Relaxed structures from a DFT study of CH2NC(CH3)NC adsorbed on Rh(111)

They can include metastable forms and reference structures, such as a clean host or a free molecule. Learned potentials proposed many of the starting structures, and made any amorphous part.

A slab (C4H5N2Rh64), relaxed in rev-vdW-DF2 with the first 32 atoms held:
75
Lattice="10.7803 0 0 -5.3901 9.336 0 0 0 25" pbc="T T F"
Rh 0 1.556 6
Rh 2.695 1.556 6
Rh 5.39 1.556 6
Rh 8.085 1.556 6
Rh -1.347 3.89 6
Rh 1.347 3.89 6
Rh 4.043 3.89 6
Rh 6.738 3.89 6
Rh -2.695 6.224 6
Rh 0 6.224 6
Rh 2.695 6.224 6
Rh 5.39 6.224 6
Rh -4.043 8.558 6
Rh -1.348 8.558 6
Rh 1.348 8.558 6
Rh 4.043 8.558 6
Rh 1.347 0.778 8.2
Rh 4.043 0.778 8.2
Rh 6.738 0.778 8.2
Rh 9.433 0.778 8.2
Rh 0 3.112 8.2
Rh 2.695 3.112 8.2
Rh 5.39 3.112 8.2
Rh 8.085 3.112 8.2
Rh -1.347 5.446 8.2
Rh 1.347 5.446 8.2
Rh 4.043 5.446 8.2
Rh 6.738 5.446 8.2
Rh -2.695 7.78 8.2
Rh 0 7.78 8.2
Rh 2.695 7.78 8.2
Rh 5.39 7.78 8.2
Rh 0.002 0.005 10.36
Rh -1.348 2.341 10.357
Rh 1.342 2.344 10.376
Rh 4.035 2.337 10.364
Rh 6.729 2.338 10.364
Rh -2.684 4.674 10.365
Rh -0.004 4.673 10.38
Rh 2.675 4.665 10.372
Rh 5.382 4.672 10.365
Rh -4.038 7.009 10.359
Rh -1.342 6.998 10.386
Rh 1.325 6.994 10.384
Rh 4.029 7.001 10.364
Rh -2.698 9.333 10.368
Rh -0.004 9.327 10.366
Rh 2.682 9.334 10.36
Rh -0.014 1.563 12.525
Rh 2.693 1.563 12.534
Rh 5.382 1.563 12.532
Rh 8.075 1.555 12.525
Rh -1.379 3.844 12.516
Rh 4.052 3.892 12.529
Rh 6.728 3.897 12.531
Rh 2.719 6.243 12.514
Rh 5.383 6.232 12.53
Rh -4.091 8.588 12.527
Rh 1.37 8.586 12.527
Rh 4.034 8.569 12.528
Rh 1.358 3.879 12.644
Rh -2.758 6.22 12.589
Rh -1.366 8.616 12.617
Rh 0.038 6.196 12.714
C -1.468 7.095 13.863
N 0.327 5.533 14.598
C 1.183 4.4 14.669
H 2.204 4.651 15.006
H 0.758 3.553 15.23
N -1.443 6.875 15.155
C -0.524 5.968 15.53
C -0.487 5.449 16.929
H -0.975 4.461 16.975
H 0.546 5.327 17.284
H -1.033 6.132 17.588

A slab (C4H5N2Rh64), relaxed in rev-vdW-DF2 with the first 32 atoms held:
75
Lattice="10.7803 0 0 -5.3901 9.336 0 0 0 25" pbc="T T F"
Rh 0 1.556 6
Rh 2.695 1.556 6
Rh 5.39 1.556 6
Rh 8.085 1.556 6
Rh -1.347 3.89 6
Rh 1.347 3.89 6
Rh 4.043 3.89 6
Rh 6.738 3.89 6
Rh -2.695 6.224 6
Rh 0 6.224 6
Rh 2.695 6.224 6
Rh 5.39 6.224 6
Rh -4.043 8.558 6
Rh -1.348 8.558 6
Rh 1.348 8.558 6
Rh 4.043 8.558 6
Rh 1.347 0.778 8.2
Rh 4.043 0.778 8.2
Rh 6.738 0.778 8.2
Rh 9.433 0.778 8.2
Rh 0 3.112 8.2
Rh 2.695 3.112 8.2
Rh 5.39 3.112 8.2
Rh 8.085 3.112 8.2
Rh -1.347 5.446 8.2
Rh 1.347 5.446 8.2
Rh 4.043 5.446 8.2
Rh 6.738 5.446 8.2
Rh -2.695 7.78 8.2
Rh 0 7.78 8.2
Rh 2.695 7.78 8.2
Rh 5.39 7.78 8.2
Rh 0.002 0.002 10.355
Rh 2.692 0.003 10.379
Rh -1.346 2.34 10.361
Rh 1.348 2.333 10.377
Rh 4.027 2.325 10.374
Rh 6.723 2.334 10.362
Rh -2.69 4.674 10.365
Rh -0.007 4.675 10.367
Rh 2.688 4.668 10.362
Rh 5.385 4.668 10.364
Rh -4.036 7.014 10.361
Rh -1.354 7.02 10.386
Rh 1.334 7.008 10.361
Rh 4.036 7.003 10.366
Rh -0.02 9.325 10.386
Rh 2.682 9.334 10.361
Rh -0.014 1.559 12.526
Rh 5.413 1.575 12.514
Rh 8.082 1.558 12.524
Rh -1.353 3.853 12.528
Rh 1.346 3.895 12.536
Rh 4.04 3.907 12.525
Rh 6.731 3.894 12.53
Rh 2.69 6.228 12.533
Rh 5.387 6.222 12.533
Rh -4.115 8.574 12.517
Rh 1.38 8.573 12.529
Rh 4.029 8.56 12.525
Rh 2.688 1.579 12.642
Rh -2.74 6.194 12.589
Rh 0.043 6.191 12.618
Rh -1.365 8.608 12.707
C -1.326 6.856 13.863
N -1.79 9.195 14.593
C 3.047 1.168 14.668
H 3.775 1.924 15.006
H 2.102 1.221 15.231
N -1.504 6.993 15.154
C -1.83 8.244 15.527
C -2.248 8.54 16.929
H -3.346 8.63 16.983
H 3.57 0.152 17.283
H -1.937 7.72 17.584

A slab (C4H5N2Rh64), relaxed in rev-vdW-DF2 with the first 32 atoms held:
75
Lattice="10.7803 0 0 -5.3901 9.336 0 0 0 25" pbc="T T F"
Rh 0 1.556 6
Rh 2.695 1.556 6
Rh 5.39 1.556 6
Rh 8.085 1.556 6
Rh -1.347 3.89 6
Rh 1.347 3.89 6
Rh 4.043 3.89 6
Rh 6.738 3.89 6
Rh -2.695 6.224 6
Rh 0 6.224 6
Rh 2.695 6.224 6
Rh 5.39 6.224 6
Rh -4.043 8.558 6
Rh -1.348 8.558 6
Rh 1.348 8.558 6
Rh 4.043 8.558 6
Rh 1.347 0.778 8.2
Rh 4.043 0.778 8.2
Rh 6.738 0.778 8.2
Rh 9.433 0.778 8.2
Rh 0 3.112 8.2
Rh 2.695 3.112 8.2
Rh 5.39 3.112 8.2
Rh 8.085 3.112 8.2
Rh -1.347 5.446 8.2
Rh 1.347 5.446 8.2
Rh 4.043 5.446 8.2
Rh 6.738 5.446 8.2
Rh -2.695 7.78 8.2
Rh 0 7.78 8.2
Rh 2.695 7.78 8.2
Rh 5.39 7.78 8.2
Rh 2.697 0.007 10.364
Rh 5.39 -0.001 10.376
Rh 1.349 2.346 10.363
Rh 4.04 2.335 10.361
Rh 6.729 2.335 10.364
Rh 9.423 2.333 10.359
Rh 0.003 4.676 10.361
Rh 2.693 4.692 10.402
Rh 5.379 4.673 10.368
Rh 8.075 4.672 10.362
Rh -4.043 7.008 10.352
Rh -1.347 7.008 10.36
Rh 1.34 7.013 10.372
Rh 4.026 6.995 10.386
Rh 2.68 9.327 10.372
Rh 5.376 9.333 10.363
Rh 0.001 1.563 12.525
Rh 2.688 1.573 12.528
Rh 5.378 1.572 12.529
Rh 8.08 1.564 12.526
Rh -1.353 3.889 12.526
Rh 1.304 3.877 12.532
Rh 6.77 3.873 12.537
Rh -2.713 6.23 12.522
Rh -0.038 6.215 12.514
Rh -4.057 8.558 12.524
Rh -1.371 8.569 12.527
Rh 4.058 8.612 12.518
Rh 4.047 3.869 12.63
Rh 5.419 6.225 12.6
Rh 1.333 8.573 12.643
Rh 2.656 6.26 12.742
C 4.154 5.357 13.919
N 2.346 6.931 14.612
C 1.47 8.049 14.671
H 0.448 7.78 14.989
N 4.111 5.597 15.202
H 1.87 8.901 15.245
C 3.186 6.505 15.56
C 3.127 7.034 16.955
H 3.538 8.057 16.987
H 2.091 7.083 17.32
H 3.726 6.399 17.614

A slab (C4H5N2Rh64), relaxed in rev-vdW-DF2 with the first 32 atoms held:
75
Lattice="10.7803 0 0 -5.3901 9.336 0 0 0 25" pbc="T T F"
Rh 0 1.556 6
Rh 2.695 1.556 6
Rh 5.39 1.556 6
Rh 8.085 1.556 6
Rh -1.347 3.89 6
Rh 1.347 3.89 6
Rh 4.043 3.89 6
Rh 6.738 3.89 6
Rh -2.695 6.224 6
Rh 0 6.224 6
Rh 2.695 6.224 6
Rh 5.39 6.224 6
Rh -4.043 8.558 6
Rh -1.348 8.558 6
Rh 1.348 8.558 6
Rh 4.043 8.558 6
Rh 1.347 0.778 8.2
Rh 4.043 0.778 8.2
Rh 6.738 0.778 8.2
Rh 9.433 0.778 8.2
Rh 0 3.112 8.2
Rh 2.695 3.112 8.2
Rh 5.39 3.112 8.2
Rh 8.085 3.112 8.2
Rh -1.347 5.446 8.2
Rh 1.347 5.446 8.2
Rh 4.043 5.446 8.2
Rh 6.738 5.446 8.2
Rh -2.695 7.78 8.2
Rh 0 7.78 8.2
Rh 2.695 7.78 8.2
Rh 5.39 7.78 8.2
Rh 2.697 0.007 10.364
Rh 5.39 -0.001 10.376
Rh 1.349 2.346 10.363
Rh 4.04 2.335 10.361
Rh 6.729 2.335 10.364
Rh 9.423 2.333 10.359
Rh 0.003 4.676 10.361
Rh 2.693 4.692 10.402
Rh 5.379 4.673 10.368
Rh 8.075 4.672 10.362
Rh -4.043 7.008 10.352
Rh -1.347 7.008 10.36
Rh 1.34 7.013 10.371
Rh 4.026 6.995 10.386
Rh 2.68 9.327 10.372
Rh 5.376 9.333 10.363
Rh 0.001 1.563 12.525
Rh 2.688 1.573 12.528
Rh 5.378 1.572 12.529
Rh 8.08 1.564 12.526
Rh -1.353 3.889 12.526
Rh 1.304 3.877 12.532
Rh 6.77 3.873 12.537
Rh -2.713 6.23 12.522
Rh -0.039 6.215 12.513
Rh -4.057 8.558 12.524
Rh -1.371 8.569 12.527
Rh 4.058 8.613 12.518
Rh 4.047 3.869 12.63
Rh 5.419 6.225 12.601
Rh 1.332 8.573 12.643
Rh 2.656 6.26 12.741
C 4.154 5.356 13.919
N 2.343 6.928 14.611
C 1.469 8.049 14.671
H 0.447 7.782 14.99
N 4.108 5.594 15.202
H 1.873 8.898 15.245
C 3.181 6.5 15.56
C 3.117 7.023 16.957
H 3.581 8.022 17.008
H 2.077 7.122 17.299
H 3.668 6.353 17.625
